Relaxed structures from a DFT study of an As dangling bond (backed by one Al, one Ga and one In) near the interface of Al2O3 on As-terminated In0.5Ga0.5As(001)

They can include metastable forms and reference structures, such as a clean host or a free molecule. Learned potentials proposed many of the starting structures, and made any amorphous part.

A reaction's end (Al58As56Ga24H5In24O82, net moment 1 μB), relaxed in r2SCAN:
249
Lattice="11.849 0 0 0 11.7451 0 -0.5169 -0.4714 31.2563" pbc="T T T"
As 0.89 0.693 0.224
As 7.974 2.06 0.229
As 4.147 4.713 0.236
As 8.122 7.748 0.251
As 10.654 4.838 0.426
H 5.257 5.735 0.425
As 0.677 6.505 0.531
As 3.447 9.323 0.645
As 9.614 9.7 0.629
In 5.788 8.724 1.547
In 11.807 2.74 1.556
Ga 2.639 11.451 1.595
Ga 8.535 0.003 1.735
In 5.741 2.923 1.674
Ga 2.634 5.713 1.924
Ga 9.006 5.938 1.865
In 11.694 8.617 1.897
As 4.113 1.29 2.992
As 10.094 1.377 3.11
As 7.396 4.406 3.106
As 4.201 7.189 3.189
As 7.266 10.167 3.196
As 1.427 4.095 3.293
As 1.405 10.127 3.314
As 10.14 7.283 3.515
Ga 8.702 2.824 4.568
In 5.667 11.66 4.623
Ga 2.866 2.707 4.662
In 5.731 5.709 4.687
Ga 2.824 8.634 4.675
In 11.598 11.616 4.668
In 11.731 5.633 4.763
Ga 8.66 8.747 4.762
As 1.445 1.28 6.118
As 7.334 1.355 6.065
As 4.189 4.186 6.148
As 10.039 4.218 6.148
As 4.148 10.145 6.133
As 1.471 7.17 6.153
As 7.305 7.216 6.154
As 10.055 10.168 6.193
Ga 8.686 -0.094 7.576
In 5.783 2.764 7.638
In 11.698 2.766 7.577
Ga 2.817 5.685 7.577
Ga 8.694 5.74 7.588
In 11.689 8.645 7.601
In 5.741 8.696 7.629
Ga 2.784 11.574 7.613
As 10.085 1.312 9.038
As 1.438 4.251 9.041
As 4.159 7.159 9.038
As 4.163 1.29 9.086
As 7.355 4.278 9.085
As 10.069 7.187 9.067
As 1.434 10.11 9.083
As 7.357 10.18 9.062
In -0.172 -0.146 10.523
Ga 2.795 2.787 10.509
Ga 8.751 2.792 10.488
In 11.655 5.679 10.514
Ga 2.804 8.598 10.508
Ga 8.722 8.708 10.517
In 5.785 -0.137 10.584
In 5.729 5.733 10.556
As 1.393 1.375 11.972
As 7.404 1.389 12.002
As 4.156 4.22 12.02
As 10.114 4.167 12.005
As 1.407 7.139 11.96
As 7.337 7.239 11.968
As 4.209 10.039 11.952
As 10.101 10.152 12.016
Ga 2.816 -0.169 13.252
Ga 8.694 5.691 13.307
Ga 2.706 5.638 13.442
In -0.136 8.64 13.44
Ga 8.794 -0.036 13.47
In 5.831 2.839 13.525
In -0.168 2.754 13.615
In 5.795 8.663 13.565
As 4.187 1.212 14.727
As 10.069 7.052 14.77
As 1.459 10.231 14.757
As 4.046 7.116 14.854
As 7.475 10.256 14.904
As 7.401 4.421 14.973
As 1.432 4.211 15.11
As 10.113 1.309 15.189
Ga 8.903 8.655 16.189
Ga 2.92 8.867 16.193
In 5.688 -0.145 16.384
Ga 2.823 2.462 16.351
In 5.611 5.75 16.435
Ga 8.675 2.934 16.513
In -0.263 5.747 16.468
In -0.047 11.458 16.583
As 0.864 7.931 17.433
As 6.614 7.954 17.526
As 4.567 3.62 17.64
As 2.157 0.528 17.738
As 6.876 1.883 17.743
As 10.725 9.347 17.85
As 4.683 9.604 17.805
H 8.654 11.169 17.798
H 7.601 9.961 17.893
As 10.004 4.582 18.259
O 8.034 10.699 18.375
H 1.185 7.651 18.887
Al 3.045 3.967 19.417
O 9.811 -0.138 19.819
O 1.453 4.721 19.753
O 6.895 5.908 19.848
O 0.037 2.092 19.872
Al -0.132 3.868 19.875
Al 1.559 1.097 19.997
Al 8.656 5.758 20.006
Al 6.906 7.855 19.969
Al 7.412 1.84 20.13
Al 8.384 10.703 20.246
O 6.915 9.589 20.335
O 4.555 0.323 20.415
Al 10.415 1.287 20.434
O 2.791 2.466 20.447
O 8.766 7.531 20.44
O 9.068 2.479 20.483
O 3.84 5.163 20.553
O 7.217 0.216 20.832
O 6.019 2.795 20.782
Al 5.716 10.853 20.754
Al 4.441 1.925 20.876
Al 5.484 5.732 20.884
Al 2.163 5.864 21.047
O 5.447 7.493 21.12
O 1.082 -0.041 21.229
O 2.649 7.548 21.41
O 11.186 3.873 21.629
O 8.746 5.002 21.634
O 0.408 6.411 21.589
Al 9.796 8.335 21.725
O -0.314 8.912 21.821
O 9.141 9.998 21.798
Al 4.159 8.326 22.034
Al 9.313 3.365 22.074
O 4.75 10.036 22.075
O 10.448 1.089 22.254
Al 0.649 10.44 22.297
O 6.217 5.122 22.42
Al 1.081 7.895 22.361
Al 6.154 3.323 22.514
O 2.007 4.823 22.538
O 4.318 2.681 22.555
O 7.791 2.557 22.692
Al 0.19 5.048 22.655
Al 7.87 5.921 22.925
Al 9.764 11.245 22.868
Al 2.724 3.327 22.995
O 9.227 7.205 23.023
O 1.923 9.459 23.005
Al 11.382 2.089 23.404
O 1.25 2.495 23.429
O 11.325 10.87 23.647
Al 4.796 10.985 23.617
O 5.885 0.773 23.71
O 4.08 7.73 23.739
O 10.077 3.216 23.762
O 8.498 -0.044 23.978
Al 7.493 1.428 24.015
O 1.24 7.371 24.073
O 3.538 0.525 24.167
O 6.054 3.177 24.342
O -0.348 5.244 24.342
O 7.033 7.049 24.268
O 8.238 4.897 24.394
O 6.155 10.043 24.399
Al 4.637 1.937 24.489
Al 2.569 8.62 24.549
O 3.234 3.318 24.744
Al 8.77 7.583 24.721
Al 5.353 7.2 24.827
O 9.046 9.241 24.895
O 3.768 9.978 24.862
O -0.14 1.445 25.045
Al 9.918 4.57 25.034
Al 7.786 10.366 24.985
Al 6.635 4.644 25.134
Al -0.221 -0.294 25.293
Al 1.465 2.362 25.323
O 5.083 5.503 25.337
Al 0.833 6.183 25.314
Al 2.986 -0.317 25.689
O 7.923 1.667 25.777
O 1.276 10.722 25.84
Al 3.598 4.634 25.912
O 9.642 6.616 25.919
O 2.453 5.9 25.968
Al 5.341 9.878 26.017
O 2.431 1.264 26.34
O 4.95 1.93 26.301
O 0.952 3.64 26.346
O 2.227 8.444 26.313
O 10.282 0.006 26.446
O 5.319 8.116 26.35
Al 9.581 1.701 26.548
O 9.835 3.522 26.48
O 7.084 10.316 26.62
Al 6.58 2.306 26.758
O 6.802 4.076 26.773
O 0.299 6.725 26.914
O 4.373 11.087 26.916
Al 10.546 7.48 27.234
O 11.113 9.189 27.242
Al 1.096 9.532 27.305
O 3.515 3.829 27.517
Al 2.128 6.985 27.498
Al 3.503 2.001 27.583
Al 10.613 10.784 27.934
Al 1.085 3.621 28.067
Al 5.188 7.608 28.072
Al 7.704 9.972 28.242
O 9.401 1.9 28.337
Al 9.681 3.689 28.316
O 3.818 6.505 28.262
O 8.436 8.393 28.258
O 0.46 11.088 28.334
O 6.916 1.973 28.419
Al 6.743 4.827 28.37
O 6.57 6.565 28.447
O 1.856 2.096 28.676
O 1.751 8.44 28.653
O 9.062 11.06 28.718
Al 4.752 11.179 28.679
O 11.335 4.067 28.759
O 8.447 4.89 28.791
O 1.666 5.271 28.751
O 10.335 6.714 28.844
O 4.682 9.136 28.822
O 4.469 1.301 28.936
Al 3.603 4.878 29.025
O 6.557 11.11 29.045
Al 8.435 6.829 29.104
Al 8.025 0.761 29.186
O 2.964 11.022 29.219
O 5.437 4.062 29.253
Al 1.527 0.412 29.354
Al -0.101 5.702 29.4
Al 3.027 9.26 29.594
Al 5.701 2.317 29.702
H 9.537 9.421 30.459

A reaction's end (Al58As56Ga24H5In24O82, net moment 1 μB), relaxed in r2SCAN:
249
Lattice="11.849 0 0 0 11.7451 0 -0.5169 -0.4714 31.2563" pbc="T T T"
As 0.877 0.698 0.226
As 7.982 2.039 0.162
As 4.166 4.741 0.239
As 8.149 7.737 0.25
As 10.659 4.897 0.442
H 5.251 5.791 0.413
As 0.682 6.556 0.5
As 9.607 9.717 0.604
As 3.922 9.883 0.652
In 11.802 2.784 1.539
In 5.791 2.98 1.623
Ga 8.547 0.038 1.697
In 5.972 8.669 1.666
Ga 2.609 11.675 1.725
Ga 2.609 5.72 1.88
Ga 9.034 5.981 1.903
In 11.679 8.655 1.875
As 4.164 1.414 3.042
As 10.088 1.426 3.086
As 7.411 4.455 3.095
As 4.136 7.271 3.121
As 1.421 4.14 3.292
As 1.419 10.158 3.281
As 7.328 10.246 3.251
As 10.159 7.35 3.537
In 11.612 -0.061 4.642
Ga 8.713 2.877 4.574
In 5.742 5.8 4.635
In 5.678 -0.031 4.653
Ga 2.88 2.806 4.693
Ga 2.827 8.71 4.694
In 11.741 5.688 4.774
Ga 8.703 8.823 4.806
As 1.453 1.344 6.104
As 7.342 1.426 6.073
As 4.207 4.299 6.137
As 10.043 4.274 6.148
As 7.303 7.287 6.139
As 4.151 10.205 6.145
As 1.48 7.235 6.155
As 10.094 10.254 6.211
Ga 2.775 -0.104 7.622
Ga 8.698 -0.019 7.595
In 11.703 2.821 7.585
In 5.79 2.852 7.642
Ga 2.828 5.764 7.597
Ga 8.689 5.802 7.586
In 5.744 8.75 7.647
In 11.706 8.717 7.625
As 1.438 4.32 9.035
As 4.154 1.371 9.069
As 10.088 1.388 9.054
As 7.356 4.358 9.094
As 4.159 7.226 9.06
As 10.061 7.258 9.054
As 1.439 10.184 9.105
As 7.358 10.247 9.058
Ga 2.784 2.853 10.52
Ga 8.755 2.876 10.509
In 11.657 5.761 10.509
Ga 2.797 8.659 10.539
Ga 8.717 8.775 10.529
In 5.762 -0.073 10.573
In 11.665 -0.081 10.551
In 5.732 5.803 10.589
As 1.382 1.445 11.987
As 7.38 1.455 11.972
As 4.143 4.283 12.025
As 10.118 4.275 12.011
As 1.383 7.213 11.981
As 7.332 7.322 11.99
As 4.201 10.102 11.961
As 10.094 10.204 12.027
Ga 2.765 -0.147 13.269
Ga 8.716 5.804 13.348
Ga 8.764 0.034 13.444
In 5.82 2.891 13.521
Ga 2.701 5.712 13.454
In -0.156 8.704 13.504
In -0.176 2.851 13.624
In 5.791 8.747 13.607
As 4.197 1.218 14.692
As 1.403 10.321 14.82
As 7.415 4.457 14.943
As 4.026 7.186 14.875
As 10.005 7.193 14.861
As 7.475 10.347 14.935
As 10.055 1.398 15.107
As 1.439 4.298 15.139
Ga 2.876 8.929 16.239
Ga 2.816 2.456 16.279
In 5.663 -0.14 16.402
In 5.713 5.867 16.376
Ga 8.812 8.802 16.367
In 11.549 5.836 16.497
Ga 8.651 2.967 16.56
In -0.224 -0.148 16.656
As 4.643 3.647 17.543
As 0.827 8.015 17.476
As 6.641 8.01 17.559
As 2.092 0.582 17.673
As 6.605 2.03 17.74
As 4.702 9.624 17.839
As 10.662 9.437 17.963
H 9.212 0.148 18.097
O 9.765 0.95 18.15
As 9.995 4.561 18.234
H 8.498 10.495 18.666
H 1.184 7.709 18.916
Al 3.086 3.871 19.452
O 1.486 4.654 19.69
Al 10.199 1.264 19.825
O -0.035 2.037 19.8
O 6.857 5.808 19.82
Al -0.119 3.813 19.852
Al 1.492 1.067 19.956
Al 8.616 5.628 20.036
Al 6.902 7.764 19.99
Al 7.262 1.801 20.133
O 6.832 9.489 20.319
Al 8.348 10.531 20.313
O 4.471 0.248 20.424
O 2.757 2.393 20.429
O 8.92 2.416 20.355
O 8.719 7.398 20.49
O 9.873 -0.241 20.636
O 3.827 5.081 20.566
O 7.136 0.13 20.693
Al 5.636 10.755 20.657
O 5.885 2.721 20.831
Al 5.471 5.65 20.892
Al 4.338 1.806 20.993
O 1.151 -0.122 21.146
Al 2.133 5.779 21.063
O 5.425 7.403 21.115
O 2.636 7.469 21.414
O 11.183 3.872 21.554
O 8.718 4.829 21.623
O 0.404 6.367 21.588
Al 9.741 8.245 21.788
O 11.486 8.86 21.827
O 8.933 9.781 21.935
Al 9.367 3.124 22.037
Al 4.149 8.255 22.019
O 4.709 9.968 22.043
Al 0.615 10.416 22.22
Al 1.059 7.865 22.346
O 10.236 1.423 22.393
O 6.197 5.051 22.423
Al 6.124 3.261 22.546
O 1.924 4.703 22.534
Al 9.74 11.392 22.464
O 4.213 2.601 22.624
O 7.746 2.489 22.68
Al 0.092 5.017 22.655
Al 7.886 5.786 22.903
O 1.881 9.438 22.975
Al 2.627 3.245 23.1
O 9.26 7.039 23.058
Al 11.274 2.146 23.547
O 11.287 11.032 23.455
O 1.181 2.363 23.592
Al 4.79 10.931 23.574
O 5.874 0.732 23.69
O 4.056 7.69 23.734
O 8.523 -0.157 23.829
O 10.095 3.415 23.777
Al 7.537 1.287 23.942
O 1.249 7.367 24.074
O 3.528 0.476 24.168
O 7.002 7.021 24.227
O 6.155 9.982 24.345
O 5.975 3.163 24.355
O 8.175 4.882 24.44
O -0.319 5.279 24.374
Al 4.619 1.886 24.486
Al 2.552 8.608 24.516
Al 8.726 7.47 24.716
O 3.185 3.277 24.814
Al 5.345 7.184 24.809
O 3.76 9.937 24.837
Al 7.838 10.276 24.865
O 9.048 9.095 25
Al 6.584 4.615 25.134
Al 9.891 4.668 25.074
Al -0.345 -0.354 25.169
O -0.39 1.485 25.229
Al 0.845 6.196 25.313
Al 1.393 2.306 25.433
O 5.055 5.499 25.367
Al 2.95 -0.376 25.656
O 7.99 1.632 25.678
O 1.186 10.7 25.757
Al 3.587 4.608 25.928
O 9.63 6.503 25.927
O 2.441 5.876 25.998
Al 5.37 9.861 25.971
O 4.96 1.85 26.297
O 5.325 8.099 26.347
O 2.208 8.441 26.314
O 10.192 -0.161 26.372
O 2.4 1.187 26.373
Al 9.723 1.669 26.392
O 0.922 3.592 26.436
O 9.827 3.539 26.464
O 7.105 10.32 26.536
Al 6.627 2.241 26.658
O 6.772 4.018 26.761
O 0.297 6.691 26.939
O 4.348 11.011 26.902
Al 10.524 7.429 27.215
O 11.11 9.119 27.259
Al 1.061 9.512 27.272
O 3.535 3.783 27.526
Al 2.122 6.972 27.49
Al 3.528 1.953 27.559
Al 10.592 10.728 27.872
Al 5.184 7.558 28.05
Al 1.056 3.56 28.143
O 9.461 1.82 28.233
O 8.395 8.335 28.22
Al 7.703 9.935 28.154
O 6.951 1.91 28.337
Al 9.67 3.628 28.252
O 3.798 6.472 28.274
O 0.439 11.056 28.308
Al 6.73 4.748 28.356
O 6.551 6.492 28.447
Al 4.757 11.127 28.646
O 1.867 2.051 28.709
O 1.733 8.403 28.672
O 9.068 10.986 28.708
O 11.297 4.015 28.808
O 8.433 4.819 28.789
O 1.654 5.197 28.799
O 10.297 6.669 28.828
O 4.664 9.065 28.841
O 4.478 1.236 28.919
Al 3.583 4.832 29.018
O 6.555 11.048 28.988
Al 8.089 0.728 29.077
Al 8.404 6.768 29.051
O 2.947 10.976 29.207
Al 1.514 0.369 29.327
O 5.446 3.982 29.269
Al -0.13 5.67 29.373
Al 5.747 2.234 29.623
Al 3.016 9.221 29.552
H 9.502 9.426 30.427

A reaction's end (Al58As56Ga24H5In24O82, net moment 1 μB), relaxed in r2SCAN:
249
Lattice="11.849 0 0 0 11.7451 0 -0.5169 -0.4714 31.2563" pbc="T T T"
As 0.899 0.683 0.212
As 8.001 2.028 0.188
As 4.179 4.735 0.247
As 8.134 7.755 0.235
As 10.687 4.873 0.446
H 5.288 5.76 0.422
As 0.713 6.534 0.549
As 3.459 9.327 0.635
As 9.633 9.7 0.614
In -0.02 2.747 1.54
In 5.805 8.737 1.533
Ga 2.658 11.46 1.583
Ga 8.557 0.006 1.716
In 5.775 2.932 1.651
Ga 2.664 5.731 1.931
Ga 9.024 5.961 1.869
In 11.71 8.641 1.899
As 4.138 1.306 2.977
As 10.113 1.387 3.096
As 7.421 4.415 3.096
As 4.226 7.211 3.193
As 7.284 10.18 3.186
As 1.449 4.105 3.285
As 1.428 10.146 3.313
As 10.157 7.306 3.517
In 5.688 -0.069 4.611
Ga 8.728 2.837 4.56
Ga 2.892 2.723 4.652
In 5.758 5.722 4.678
Ga 2.846 8.654 4.676
In 11.62 11.638 4.66
In 11.753 5.648 4.75
Ga 8.678 8.771 4.76
As 1.468 1.301 6.112
As 7.354 1.373 6.059
As 4.21 4.205 6.142
As 10.06 4.237 6.141
As 1.489 7.188 6.148
As 7.326 7.234 6.149
As 4.17 10.169 6.131
As 10.075 10.193 6.19
Ga 8.708 -0.07 7.574
In 5.805 2.785 7.631
In 11.722 2.788 7.569
Ga 2.838 5.705 7.571
Ga 8.717 5.763 7.582
In 5.762 8.715 7.623
In 11.709 8.668 7.593
Ga 2.804 11.598 7.609
As 10.106 1.341 9.036
As 1.457 4.273 9.038
As 4.177 7.182 9.035
As 4.181 1.318 9.084
As 7.374 4.304 9.08
As 10.088 7.214 9.064
As 1.453 10.135 9.081
As 7.379 10.2 9.058
In -0.153 -0.119 10.519
Ga 2.814 2.815 10.509
Ga 8.774 2.825 10.485
In -0.172 5.706 10.505
Ga 2.822 8.622 10.503
Ga 8.742 8.732 10.518
In 5.805 -0.113 10.573
In 5.75 5.759 10.552
As 4.231 10.063 11.946
As 1.409 1.403 11.975
As 7.422 1.417 11.99
As 10.131 4.208 12.007
As 4.17 4.254 12.022
As 1.424 7.166 11.957
As 7.356 7.261 11.973
As 10.12 10.181 12.017
Ga 2.832 -0.149 13.241
Ga 8.717 5.726 13.329
Ga 2.723 5.677 13.447
In -0.125 8.659 13.437
Ga 8.808 0 13.462
In 5.855 2.871 13.51
In -0.151 2.796 13.611
In 5.817 8.692 13.564
As 4.208 1.243 14.705
As 1.483 10.243 14.746
As 10.071 7.109 14.798
As 4.063 7.157 14.865
As 7.498 10.289 14.901
As 7.413 4.439 14.981
As 1.44 4.259 15.114
As 10.12 1.354 15.172
Ga 8.919 8.733 16.226
Ga 2.927 8.892 16.219
In 5.693 -0.134 16.348
Ga 2.841 2.497 16.318
In 5.648 5.801 16.435
In -0.042 -0.249 16.525
Ga 8.693 2.962 16.525
In -0.259 5.798 16.483
As 0.869 7.983 17.467
As 6.665 8.002 17.529
As 4.561 3.671 17.619
As 2.161 0.559 17.678
As 6.929 1.822 17.76
As 4.728 9.639 17.818
As 10.744 9.432 17.866
H 7.783 10.12 18.096
H 8.075 -0.071 18.202
As 9.982 4.591 18.236
O 8.352 10.773 18.557
H 1.201 7.699 18.917
Al 3.023 3.959 19.41
O 1.427 4.715 19.725
O -0.007 2.078 19.811
Al -0.159 3.867 19.849
O 6.838 5.853 19.818
Al 1.538 1.097 19.926
Al 8.597 5.686 20.012
Al 6.869 7.792 19.969
Al 7.357 1.802 20.177
O 6.824 9.532 20.302
O 4.457 0.306 20.409
O 2.751 2.449 20.395
O 9.04 2.389 20.435
O 8.707 7.451 20.479
Al 8.287 10.569 20.459
Al 10.458 1.302 20.563
O 3.796 5.129 20.569
O 9.846 -0.298 20.673
Al 5.598 10.799 20.668
O 7.123 0.155 20.821
O 5.956 2.749 20.799
Al 4.368 1.899 20.907
Al 5.444 5.685 20.882
O 0.998 -0.035 21.135
Al 2.119 5.828 21.063
O 5.407 7.445 21.102
O 2.614 7.518 21.402
O 11.152 3.9 21.584
O 8.68 4.904 21.617
O 0.376 6.409 21.587
Al 9.74 8.237 21.795
O 11.466 8.902 21.816
Al 4.131 8.288 22.017
O 8.888 9.757 22.006
O 4.697 10.004 22.041
Al 9.328 3.281 22.084
Al 0.606 10.446 22.228
Al 1.044 7.903 22.339
O 10.401 1.372 22.361
O 6.175 5.083 22.411
Al 6.119 3.287 22.525
O 1.924 4.757 22.537
O 4.239 2.663 22.567
Al 9.737 11.287 22.581
O 7.768 2.516 22.672
Al 0.109 5.061 22.659
Al 7.838 5.853 22.92
O 1.881 9.475 22.952
Al 2.662 3.301 23.082
O 9.269 7.05 23.061
O 11.283 10.988 23.506
Al 11.313 2.199 23.581
O 1.208 2.428 23.575
Al 4.793 10.968 23.58
O 5.874 0.764 23.682
O 4.052 7.709 23.721
O 10.051 3.381 23.798
O 8.53 -0.092 23.857
Al 7.513 1.35 23.972
O 1.23 7.398 24.053
O 3.531 0.511 24.16
O 7.005 7.076 24.191
O 6.003 3.165 24.334
O 6.166 10.03 24.345
O 8.161 4.908 24.432
O -0.336 5.277 24.367
Al 4.629 1.913 24.499
Al 2.55 8.634 24.514
Al 8.739 7.508 24.718
O 3.223 3.306 24.795
Al 5.343 7.195 24.798
O 3.767 9.963 24.819
O 9.067 9.143 24.947
Al 7.839 10.311 24.887
Al 9.874 4.695 25.1
Al -0.312 -0.331 25.21
O -0.331 1.494 25.211
Al 6.586 4.601 25.154
Al 0.829 6.227 25.306
Al 1.435 2.33 25.427
O 5.069 5.507 25.35
Al 2.973 -0.35 25.663
O 7.974 1.649 25.709
O 1.221 10.721 25.752
Al 3.587 4.637 25.938
O 9.623 6.528 25.925
O 2.433 5.896 25.971
Al 5.38 9.871 25.973
O 4.973 1.882 26.301
O 5.329 8.109 26.328
O 2.215 8.453 26.285
O 10.209 -0.117 26.389
O 2.431 1.216 26.368
Al 9.695 1.685 26.443
O 0.943 3.613 26.421
O 9.826 3.55 26.477
O 7.123 10.3 26.545
Al 6.626 2.248 26.721
O 6.78 4.026 26.778
O 0.283 6.733 26.911
O 4.377 11.041 26.884
O 11.12 9.157 27.248
Al 10.507 7.468 27.25
Al 1.083 9.528 27.272
O 3.539 3.809 27.528
Al 2.111 6.991 27.488
Al 3.533 1.977 27.587
Al 10.619 10.759 27.895
Al 5.182 7.582 28.046
Al 1.074 3.587 28.133
O 3.804 6.485 28.246
O 8.484 8.324 28.171
Al 7.742 9.922 28.161
O 9.458 1.835 28.258
Al 9.679 3.641 28.287
O 0.469 11.088 28.287
O 6.961 1.923 28.385
Al 6.739 4.786 28.369
O 6.564 6.531 28.435
O 1.752 8.438 28.631
Al 4.772 11.131 28.646
O 1.887 2.074 28.701
O 9.086 10.992 28.714
O 11.318 4.02 28.805
O 8.444 4.843 28.792
O 1.655 5.232 28.787
O 4.682 9.103 28.811
O 4.504 1.255 28.922
O 10.332 6.671 28.853
Al 3.591 4.862 29.032
O 6.585 11.048 28.98
Al 8.07 0.708 29.128
Al 8.437 6.785 29.088
O 2.974 11 29.195
Al 1.539 0.384 29.337
O 5.455 4.009 29.268
Al -0.123 5.66 29.436
Al 3.029 9.243 29.577
Al 5.748 2.264 29.669
H 9.559 9.421 30.446
